Relaxed structures from a DFT study of interstitial H near the interface of pseudomorphic Si0.5Ge0.5 on Si(001)

They can include metastable forms and reference structures, such as a clean host or a free molecule. Learned potentials proposed many of the starting structures, and made any amorphous part.

A periodic cell (Ge60HSi180, charge -1), relaxed in r2SCAN:
241
Lattice="12.174 0 0 0 12.174 0 0 0 33.1968" pbc="T T T"
Ge 7.897 0.596 0.694
Si 11.575 1.819 0.675
Si 3.031 3.023 0.733
Si 6.66 4.267 0.674
Ge 10.32 5.477 0.659
Ge 1.816 6.661 0.707
Si 5.456 7.965 0.691
Ge 9.105 9.163 0.705
Ge 0.613 10.311 0.7
Si 4.257 11.571 0.727
Ge 0.009 0.02 2.106
Si 3.637 1.206 2.106
Ge 7.236 2.453 2.109
Ge 10.963 3.634 2.082
Si 2.397 4.817 2.107
Ge 6.061 6.11 2.054
Ge 9.77 7.316 2.131
Si 1.204 8.481 2.103
Si 4.882 9.761 2.093
Si 8.468 10.963 2.128
Si 1.849 0.611 3.503
Si 5.429 1.791 3.511
Ge 9.109 3.044 3.522
Si 0.587 4.272 3.487
Ge 4.216 5.478 3.498
Ge 7.883 6.73 3.53
Si 11.623 7.877 3.514
Ge 3.033 9.124 3.475
Si 6.672 10.363 3.51
Ge 10.306 11.559 3.51
Si 6.074 0.005 4.894
Ge 1.172 2.439 4.898
Ge 4.861 3.62 4.936
Si 0.011 6.066 4.886
Si 3.639 7.308 4.901
Si 7.275 8.567 4.897
Ge 10.978 9.698 4.904
Si 2.429 10.968 4.864
Ge 9.706 1.214 4.992
Ge 8.484 4.873 4.966
Si 4.242 11.522 6.203
Si 7.835 0.614 6.333
Si 2.977 3.111 6.294
Ge 10.384 5.482 6.347
Ge 1.838 6.66 6.309
Ge 5.465 7.909 6.291
Ge 9.11 9.09 6.322
Ge 0.63 10.413 6.329
Si 11.564 1.818 6.371
Si 6.676 4.226 6.36
Ge 3.283 1.099 7.446
Si 7.324 2.44 7.718
Si 11.015 3.636 7.717
Ge 1.193 8.521 7.729
Ge 4.841 9.779 7.711
Ge 8.531 10.984 7.724
Si 12.136 0.024 7.774
Si 2.466 4.859 7.755
Ge 6.089 6.063 7.756
Si 9.718 7.284 7.759
H 4.578 1.446 8.509
Ge 9.171 3.035 9.091
Si 7.927 6.701 9.131
Si 10.352 11.542 9.147
Si 1.744 0.598 9.172
Ge 0.64 4.249 9.158
Si 4.258 5.451 9.151
Ge 11.526 7.905 9.183
Ge 3.023 9.148 9.175
Ge 6.695 10.37 9.156
Si 5.784 1.964 9.392
Ge 8.531 4.883 10.524
Si 2.42 10.999 10.535
Ge 9.754 1.186 10.559
Si 1.282 2.43 10.571
Si 4.863 3.706 10.601
Si 0.045 6.084 10.567
Ge 3.669 7.269 10.582
Ge 7.323 8.503 10.572
Si 10.925 9.757 10.556
Ge 6.182 0.027 10.658
Ge 0.601 10.371 11.936
Ge 11.627 1.81 11.973
Si 3.064 3.052 11.968
Ge 6.705 4.258 11.995
Ge 10.386 5.5 11.951
Si 1.833 6.641 11.969
Si 5.5 7.89 11.971
Si 9.14 9.187 11.964
Ge 4.226 11.613 11.96
Si 7.994 0.616 12.061
Ge 1.234 8.49 13.339
Ge 4.902 9.733 13.345
Si 3.664 1.266 13.362
Si 7.351 2.432 13.395
Ge 10.971 3.658 13.411
Si 2.446 4.854 13.368
Ge 6.077 6.107 13.444
Ge 9.705 7.348 13.372
Si 8.601 10.973 13.39
Si 0.005 12.157 13.389
Ge 1.845 0.621 14.746
Ge 5.498 1.839 14.784
Si 9.118 3.07 14.79
Si 0.65 4.278 14.762
Si 4.226 5.458 14.801
Si 7.929 6.684 14.811
Ge 11.559 7.954 14.806
Ge 3.077 9.082 14.794
Ge 6.752 10.385 14.776
Si 10.391 11.558 14.778
Si 6.099 0.009 16.197
Ge 9.742 1.222 16.166
Ge 1.233 2.471 16.193
Si 4.877 3.676 16.181
Si 8.53 4.871 16.172
Ge 0.024 6.073 16.194
Si 3.666 7.255 16.198
Ge 7.335 8.508 16.204
Si 10.969 9.786 16.202
Ge 2.457 10.954 16.204
Si 6.705 4.273 17.538
Si 7.904 0.606 17.566
Si 11.57 1.837 17.58
Si 3.089 3.06 17.573
Si 10.336 5.465 17.562
Si 1.859 6.701 17.586
Si 5.469 7.897 17.566
Si 9.173 9.151 17.58
Si 0.602 10.357 17.581
Si 4.303 11.573 17.576
Si 0.006 0.011 18.933
Si 3.673 1.224 18.927
Si 7.308 2.446 18.912
Si 10.955 3.656 18.933
Si 2.455 4.871 18.937
Si 6.098 6.084 18.925
Si 9.758 7.305 18.92
Si 1.226 8.527 18.929
Si 4.879 9.733 18.924
Si 8.528 10.965 18.933
Si 1.839 0.617 20.282
Si 5.493 1.836 20.288
Si 9.129 3.046 20.287
Si 0.616 4.264 20.283
Si 4.277 5.481 20.294
Si 7.925 6.702 20.279
Si 11.577 7.909 20.288
Si 3.051 9.139 20.286
Si 6.704 10.343 20.287
Si 10.353 11.576 20.291
Si 6.094 0.001 21.639
Si 9.74 1.222 21.649
Si 1.222 2.438 21.644
Si 8.527 4.874 21.642
Si 0.009 6.086 21.649
Si 3.66 7.31 21.644
Si 7.312 8.52 21.645
Si 10.96 9.74 21.64
Si 2.44 10.963 21.645
Si 4.879 3.654 21.652
Si 7.915 0.608 23.005
Si 11.569 1.831 23.004
Si 3.047 3.048 23.004
Si 6.704 4.266 23.007
Si 10.353 5.48 23.003
Si 1.834 6.699 23.005
Si 5.484 7.916 23.004
Si 9.137 9.131 23.003
Si 0.611 10.352 23
Si 4.267 11.571 23.001
Si 12.172 0.002 24.362
Si 3.653 1.22 24.361
Si 7.307 2.435 24.364
Si 10.958 3.655 24.365
Si 2.437 4.871 24.363
Si 6.088 6.089 24.366
Si 9.742 7.304 24.364
Si 1.217 8.525 24.36
Si 4.871 9.742 24.36
Si 8.522 10.955 24.364
Si 1.825 0.614 25.718
Si 5.478 1.829 25.72
Si 9.132 3.043 25.723
Si 0.609 4.267 25.722
Si 4.261 5.479 25.723
Si 7.915 6.696 25.724
Si 11.566 7.917 25.723
Si 3.043 9.135 25.716
Si 6.695 10.348 25.721
Si 10.346 11.566 25.722
Si 6.082 0 27.077
Si 9.736 1.216 27.083
Si 1.215 2.44 27.08
Si 4.868 3.651 27.081
Si 8.518 4.866 27.083
Si 12.17 6.091 27.085
Si 3.645 7.306 27.076
Si 7.3 8.521 27.08
Si 10.952 9.741 27.084
Si 2.432 10.961 27.076
Si 7.904 0.608 28.438
Si 11.564 1.827 28.439
Si 3.041 3.047 28.441
Si 6.692 4.257 28.443
Si 10.343 5.477 28.442
Si 1.822 6.702 28.443
Si 5.469 7.909 28.433
Si 9.122 9.133 28.441
Si 0.608 10.355 28.436
Si 4.255 11.568 28.436
Si 0.004 0.003 29.8
Si 3.643 1.218 29.797
Si 7.291 2.427 29.806
Si 10.951 3.647 29.799
Si 2.432 4.874 29.798
Si 6.07 6.083 29.795
Si 9.723 7.302 29.797
Si 1.212 8.532 29.797
Si 4.861 9.735 29.787
Si 8.511 10.96 29.801
Si 11.553 7.918 31.144
Si 10.346 11.572 31.147
Si 1.829 0.606 31.17
Si 5.458 1.828 31.167
Si 9.121 3.037 31.156
Si 0.609 4.25 31.151
Si 4.252 5.48 31.17
Si 7.888 6.698 31.153
Si 3.042 9.134 31.157
Si 6.677 10.35 31.152
Si 9.754 1.219 32.517
Si 1.224 2.435 32.533
Si 4.835 3.647 32.538
Si 8.467 4.856 32.496
Si 12.164 6.084 32.479
Si 3.659 7.318 32.523
Si 7.269 8.523 32.51
Si 10.944 9.745 32.496
Si 2.462 10.958 32.53
Si 6.046 12.164 32.514

A periodic cell (Ge60HSi180, charge -1), relaxed in r2SCAN:
241
Lattice="12.174 0 0 0 12.174 0 0 0 33.1968" pbc="T T T"
Ge 7.912 0.599 0.701
Si 11.591 1.818 0.687
Si 3.046 3.022 0.743
Si 6.676 4.266 0.685
Ge 10.347 5.47 0.68
Ge 1.833 6.666 0.724
Si 5.467 7.963 0.698
Ge 9.118 9.163 0.707
Ge 0.63 10.311 0.708
Si 4.27 11.573 0.735
Ge 0.031 0.021 2.119
Si 3.655 1.208 2.124
Ge 7.254 2.454 2.121
Ge 10.999 3.627 2.112
Si 2.416 4.816 2.124
Ge 6.075 6.109 2.065
Ge 9.782 7.319 2.135
Si 1.226 8.493 2.127
Si 4.895 9.763 2.102
Si 8.489 10.963 2.129
Si 1.865 0.616 3.526
Si 5.448 1.793 3.529
Ge 9.13 3.043 3.534
Si 0.628 4.257 3.532
Ge 4.232 5.475 3.512
Ge 7.9 6.729 3.535
Si 11.631 7.883 3.519
Ge 3.056 9.142 3.505
Si 6.69 10.366 3.507
Ge 10.326 11.554 3.513
Si 0.018 6.072 4.886
Si 3.644 7.307 4.906
Si 7.289 8.57 4.896
Ge 10.995 9.7 4.916
Si 2.464 10.991 4.898
Si 6.087 12.167 4.9
Ge 9.737 1.209 4.994
Ge 1.234 2.432 4.958
Ge 4.861 3.618 4.955
Ge 8.496 4.874 4.974
Si 7.862 0.612 6.322
Ge 1.837 6.655 6.305
Ge 5.48 7.908 6.284
Ge 9.122 9.088 6.33
Ge 0.648 10.421 6.341
Si 4.266 11.578 6.257
Si 11.581 1.822 6.385
Si 3.045 3.054 6.388
Si 6.687 4.22 6.364
Ge 10.396 5.479 6.352
Ge 3.676 1.184 7.727
Si 7.293 2.408 7.711
Si 10.995 3.635 7.738
Ge 6.104 6.072 7.749
Ge 1.21 8.522 7.736
Ge 4.855 9.776 7.699
Ge 8.552 10.988 7.728
Si 0.016 0.043 7.793
Si 2.466 4.865 7.755
Si 9.725 7.279 7.765
Si 5.52 1.819 9.105
Ge 9.134 3.028 9.09
Si 4.25 5.513 9.118
Si 7.938 6.678 9.136
Si 10.381 11.558 9.144
Si 1.833 0.636 9.159
Ge 0.631 4.256 9.163
Ge 11.533 7.91 9.182
Ge 3.035 9.166 9.182
Ge 6.702 10.36 9.154
H 3.22 3.104 9.43
Si 4.521 3.54 10.321
Ge 8.46 4.847 10.55
Si 2.398 11.012 10.534
Ge 6.122 0.057 10.578
Ge 9.729 1.186 10.557
Si 1.293 2.437 10.568
Si 0.022 6.081 10.567
Ge 3.67 7.288 10.586
Ge 7.315 8.487 10.562
Si 10.916 9.76 10.552
Ge 6.502 4.155 11.848
Ge 11.611 1.813 11.947
Ge 10.348 5.484 11.935
Ge 0.585 10.372 11.936
Ge 4.214 11.618 11.948
Si 7.932 0.631 12.018
Si 3.011 3.048 12.043
Si 1.824 6.635 11.962
Si 5.5 7.878 11.981
Si 9.124 9.184 11.955
Si 7.319 2.464 13.345
Ge 1.218 8.485 13.331
Ge 4.889 9.735 13.331
Si 3.649 1.254 13.385
Ge 10.951 3.65 13.399
Si 2.425 4.867 13.4
Ge 6.067 6.031 13.374
Ge 9.685 7.336 13.357
Si 8.559 10.985 13.352
Si 12.15 12.165 13.378
Ge 1.82 0.606 14.747
Ge 5.501 1.835 14.773
Si 9.088 3.062 14.761
Si 0.617 4.282 14.765
Si 4.228 5.466 14.792
Si 7.891 6.659 14.77
Ge 11.538 7.948 14.792
Ge 3.064 9.079 14.782
Ge 6.733 10.383 14.765
Si 10.355 11.56 14.753
Ge 9.722 1.225 16.15
Si 6.088 0.008 16.192
Ge 1.215 2.467 16.184
Si 4.863 3.672 16.168
Si 8.511 4.865 16.153
Ge 12.172 6.074 16.195
Si 3.658 7.256 16.192
Ge 7.314 8.491 16.178
Si 10.941 9.786 16.18
Ge 2.436 10.944 16.199
Si 6.69 4.271 17.528
Si 7.893 0.602 17.561
Si 11.552 1.831 17.568
Si 3.075 3.057 17.562
Si 10.31 5.46 17.555
Si 1.844 6.698 17.574
Si 5.457 7.899 17.562
Si 9.15 9.141 17.561
Si 0.576 10.349 17.569
Si 4.287 11.57 17.567
Si 12.166 0.007 18.924
Si 3.661 1.222 18.919
Si 7.296 2.444 18.903
Si 10.94 3.651 18.924
Si 2.443 4.869 18.929
Si 6.087 6.082 18.917
Si 9.741 7.302 18.913
Si 1.209 8.523 18.921
Si 4.869 9.734 18.919
Si 8.518 10.957 18.921
Si 1.827 0.612 20.274
Si 5.481 1.833 20.28
Si 9.117 3.042 20.281
Si 0.604 4.26 20.274
Si 4.266 5.477 20.287
Si 7.912 6.699 20.275
Si 11.564 7.902 20.281
Si 3.038 9.137 20.278
Si 6.695 10.341 20.281
Si 10.341 11.569 20.283
Si 6.087 0 21.636
Si 9.731 1.219 21.644
Si 1.214 2.435 21.637
Si 4.871 3.653 21.647
Si 8.519 4.873 21.639
Si 0.001 6.082 21.643
Si 3.652 7.309 21.638
Si 7.304 8.519 21.643
Si 10.953 9.736 21.636
Si 2.433 10.961 21.64
Si 7.909 0.606 23.003
Si 11.562 1.827 22.999
Si 3.04 3.044 22.999
Si 6.697 4.263 23.005
Si 10.347 5.476 23.001
Si 1.827 6.696 23
Si 5.477 7.914 23.001
Si 9.131 9.128 23.002
Si 0.605 10.349 22.997
Si 4.261 11.568 22.998
Si 12.17 0 24.36
Si 3.651 1.219 24.359
Si 7.305 2.434 24.363
Si 10.956 3.652 24.363
Si 2.435 4.87 24.361
Si 6.086 6.088 24.364
Si 9.74 7.302 24.363
Si 1.215 8.523 24.359
Si 4.869 9.741 24.359
Si 8.521 10.954 24.363
Si 1.824 0.611 25.718
Si 5.477 1.826 25.72
Si 9.132 3.04 25.724
Si 0.608 4.265 25.722
Si 4.261 5.476 25.722
Si 7.915 6.694 25.724
Si 11.565 7.915 25.723
Si 3.043 9.132 25.717
Si 6.694 10.345 25.722
Si 10.346 11.565 25.723
Si 6.086 -0.001 27.079
Si 9.74 1.216 27.087
Si 1.219 2.439 27.081
Si 4.872 3.65 27.083
Si 8.523 4.866 27.085
Si 0 6.09 27.086
Si 3.65 7.304 27.078
Si 7.304 8.519 27.083
Si 10.955 9.74 27.086
Si 2.435 10.959 27.076
Si 7.909 0.607 28.443
Si 11.57 1.827 28.443
Si 3.046 3.045 28.442
Si 6.697 4.255 28.446
Si 10.348 5.477 28.445
Si 1.828 6.7 28.445
Si 5.476 7.906 28.437
Si 9.127 9.131 28.446
Si 0.613 10.353 28.439
Si 4.259 11.566 28.438
Si 0.013 0.004 29.804
Si 3.652 1.217 29.802
Si 7.301 2.427 29.811
Si 10.962 3.65 29.806
Si 2.442 4.873 29.804
Si 6.082 6.081 29.802
Si 9.732 7.302 29.804
Si 1.22 8.531 29.802
Si 4.869 9.734 29.79
Si 8.519 10.96 29.807
Si 1.839 0.606 31.176
Si 5.468 1.827 31.173
Si 9.133 3.037 31.163
Si 0.622 4.252 31.162
Si 4.262 5.478 31.177
Si 7.901 6.694 31.164
Si 11.564 7.917 31.151
Si 3.052 9.132 31.162
Si 6.685 10.348 31.157
Si 10.357 11.572 31.154
Si 9.769 1.221 32.525
Si 1.239 2.434 32.54
Si 4.849 3.646 32.546
Si 8.489 4.854 32.513
Si 0.007 6.088 32.492
Si 3.67 7.317 32.529
Si 7.279 8.523 32.517
Si 10.959 9.746 32.503
Si 2.476 10.957 32.534
Si 6.06 12.165 32.522

A periodic cell (Ge60HSi180, net moment 1 μB), relaxed in r2SCAN:
241
Lattice="12.174 0 0 0 12.174 0 0 0 33.1968" pbc="T T T"
Ge 7.914 0.6 0.697
Si 11.593 1.82 0.682
Si 3.048 3.024 0.739
Si 6.678 4.267 0.68
Ge 10.349 5.472 0.677
Ge 1.835 6.668 0.72
Si 5.468 7.965 0.695
Ge 9.12 9.164 0.703
Ge 0.632 10.313 0.705
Si 4.271 11.574 0.731
Ge 0.035 0.025 2.115
Si 3.659 1.21 2.118
Ge 7.256 2.455 2.115
Ge 11.003 3.629 2.107
Si 2.418 4.818 2.118
Ge 6.079 6.111 2.06
Ge 9.786 7.322 2.131
Si 1.229 8.496 2.122
Si 4.897 9.765 2.098
Si 8.491 10.965 2.124
Si 1.87 0.619 3.521
Si 5.452 1.794 3.522
Ge 9.134 3.045 3.526
Si 0.633 4.258 3.528
Ge 4.234 5.477 3.504
Ge 7.905 6.731 3.53
Si 11.634 7.886 3.515
Ge 3.058 9.146 3.501
Si 6.693 10.367 3.502
Ge 10.33 11.557 3.506
Ge 4.866 3.621 4.945
Si 0.019 6.072 4.879
Si 3.647 7.309 4.897
Si 7.294 8.572 4.889
Ge 11 9.706 4.91
Si 2.466 10.995 4.895
Si 6.09 12.169 4.894
Ge 9.742 1.212 4.985
Ge 1.24 2.433 4.956
Ge 8.503 4.875 4.968
Si 7.869 0.608 6.313
Ge 10.403 5.478 6.35
Ge 1.836 6.665 6.296
Ge 5.48 7.916 6.274
Ge 9.127 9.09 6.321
Ge 0.651 10.427 6.339
Si 4.269 11.581 6.254
Si 11.588 1.82 6.378
Si 3.056 3.06 6.384
Si 6.691 4.221 6.352
Ge 3.691 1.19 7.725
Si 7.305 2.41 7.695
Si 11.015 3.633 7.731
Si 2.474 4.881 7.741
Ge 6.107 6.077 7.731
Ge 1.21 8.527 7.731
Ge 4.859 9.779 7.694
Ge 8.563 10.989 7.721
Si 0.027 0.051 7.793
Si 9.732 7.283 7.756
Si 5.545 1.813 9.101
Ge 9.151 3.017 9.075
Si 4.257 5.529 9.109
Si 7.933 6.695 9.118
Ge 6.709 10.361 9.142
Si 10.391 11.555 9.14
Si 1.846 0.645 9.169
Ge 0.653 4.246 9.17
Ge 11.535 7.91 9.178
Ge 3.035 9.172 9.174
H 3.327 3.109 9.499
Si 4.59 3.566 10.341
Ge 8.472 4.852 10.505
Si 2.399 11.011 10.535
Ge 6.12 0.048 10.578
Ge 9.73 1.18 10.551
Si 1.273 2.427 10.602
Si 0.014 6.075 10.558
Ge 3.654 7.292 10.582
Ge 7.31 8.491 10.56
Si 10.917 9.757 10.55
Ge 6.591 4.189 11.916
Ge 10.341 5.48 11.945
Ge 0.584 10.37 11.935
Ge 4.213 11.611 11.948
Si 7.934 0.614 12.011
Ge 11.594 1.801 11.965
Si 1.809 6.635 11.964
Si 5.486 7.89 11.971
Si 9.121 9.184 11.951
Si 3.017 3.047 12.05
Ge 1.212 8.485 13.333
Ge 4.883 9.735 13.338
Si 3.65 1.245 13.386
Si 7.312 2.424 13.362
Ge 10.944 3.647 13.403
Si 2.418 4.869 13.399
Ge 6.038 6.06 13.388
Ge 9.679 7.338 13.355
Si 8.557 10.976 13.356
Si 12.149 12.154 13.386
Ge 1.815 0.608 14.752
Ge 5.486 1.824 14.789
Si 9.085 3.064 14.769
Si 0.614 4.276 14.77
Si 4.211 5.463 14.806
Si 7.894 6.655 14.775
Ge 11.534 7.945 14.795
Ge 3.056 9.079 14.787
Ge 6.729 10.379 14.768
Si 10.35 11.554 14.757
Ge 9.713 1.218 16.152
Ge 1.209 2.464 16.191
Si 4.857 3.67 16.176
Si 8.502 4.862 16.159
Ge 12.166 6.071 16.195
Si 3.648 7.259 16.2
Ge 7.303 8.487 16.181
Si 10.934 9.781 16.184
Ge 2.431 10.944 16.204
Si 6.084 12.172 16.201
Si 6.683 4.269 17.536
Si 7.887 0.599 17.567
Si 11.543 1.83 17.571
Si 3.068 3.054 17.569
Si 10.306 5.457 17.559
Si 1.836 6.696 17.58
Si 5.45 7.895 17.568
Si 9.144 9.135 17.563
Si 0.571 10.347 17.571
Si 4.28 11.567 17.574
Si 12.159 0.005 18.925
Si 3.655 1.22 18.924
Si 7.291 2.441 18.909
Si 10.934 3.649 18.928
Si 2.437 4.867 18.933
Si 6.081 6.08 18.923
Si 9.735 7.299 18.916
Si 1.203 8.522 18.924
Si 4.863 9.731 18.924
Si 8.511 10.952 18.924
Si 1.821 0.611 20.276
Si 5.476 1.831 20.285
Si 9.112 3.041 20.285
Si 0.599 4.258 20.278
Si 4.26 5.476 20.292
Si 7.907 6.697 20.279
Si 11.559 7.901 20.284
Si 3.032 9.135 20.282
Si 6.689 10.339 20.285
Si 10.335 11.565 20.285
Si 9.726 1.216 21.645
Si 1.209 2.433 21.639
Si 8.514 4.871 21.642
Si 12.17 6.08 21.646
Si 3.647 7.307 21.642
Si 7.3 8.517 21.646
Si 10.949 9.734 21.638
Si 2.428 10.96 21.641
Si 6.083 12.172 21.639
Si 4.867 3.651 21.651
Si 7.905 0.604 23.005
Si 11.557 1.825 23
Si 3.035 3.043 23.001
Si 6.693 4.262 23.007
Si 10.343 5.475 23.003
Si 1.823 6.695 23.002
Si 5.473 7.913 23.003
Si 9.127 9.127 23.004
Si 0.601 10.347 22.999
Si 4.256 11.567 22.999
Si 12.167 -0.001 24.361
Si 3.647 1.218 24.36
Si 7.302 2.433 24.364
Si 10.953 3.651 24.363
Si 2.432 4.869 24.363
Si 6.083 6.087 24.366
Si 9.737 7.302 24.364
Si 1.212 8.522 24.36
Si 4.866 9.741 24.36
Si 8.518 10.953 24.364
Si 1.821 0.611 25.718
Si 5.475 1.825 25.72
Si 9.129 3.04 25.724
Si 0.605 4.264 25.722
Si 4.258 5.476 25.723
Si 7.912 6.693 25.724
Si 11.563 7.914 25.724
Si 3.04 9.131 25.718
Si 6.691 10.345 25.722
Si 10.343 11.564 25.724
Si 6.084 -0.001 27.079
Si 9.738 1.216 27.087
Si 1.217 2.439 27.081
Si 4.87 3.65 27.082
Si 8.521 4.866 27.085
Si 12.172 6.089 27.085
Si 3.648 7.304 27.078
Si 7.302 8.519 27.082
Si 10.954 9.74 27.086
Si 2.433 10.959 27.076
Si 7.908 0.608 28.442
Si 11.569 1.827 28.442
Si 3.045 3.046 28.441
Si 6.696 4.255 28.445
Si 10.347 5.477 28.445
Si 1.826 6.7 28.444
Si 5.475 7.906 28.436
Si 9.125 9.132 28.445
Si 0.612 10.353 28.438
Si 4.258 11.566 28.437
Si 0.013 0.004 29.802
Si 3.652 1.218 29.8
Si 7.301 2.428 29.809
Si 10.962 3.651 29.804
Si 2.442 4.874 29.802
Si 6.082 6.081 29.801
Si 9.732 7.303 29.803
Si 1.22 8.531 29.8
Si 4.869 9.735 29.789
Si 8.519 10.961 29.805
Si 11.564 7.918 31.149
Si 1.839 0.606 31.173
Si 5.468 1.828 31.17
Si 9.133 3.038 31.16
Si 0.622 4.254 31.159
Si 4.263 5.479 31.174
Si 7.902 6.695 31.162
Si 3.052 9.133 31.16
Si 6.685 10.349 31.155
Si 10.357 11.574 31.151
Si 9.771 1.222 32.521
Si 1.24 2.435 32.536
Si 4.85 3.648 32.543
Si 8.491 4.855 32.51
Si 0.009 6.09 32.489
Si 3.671 7.318 32.526
Si 7.281 8.524 32.514
Si 10.96 9.748 32.5
Si 2.477 10.958 32.531
Si 6.061 12.166 32.518
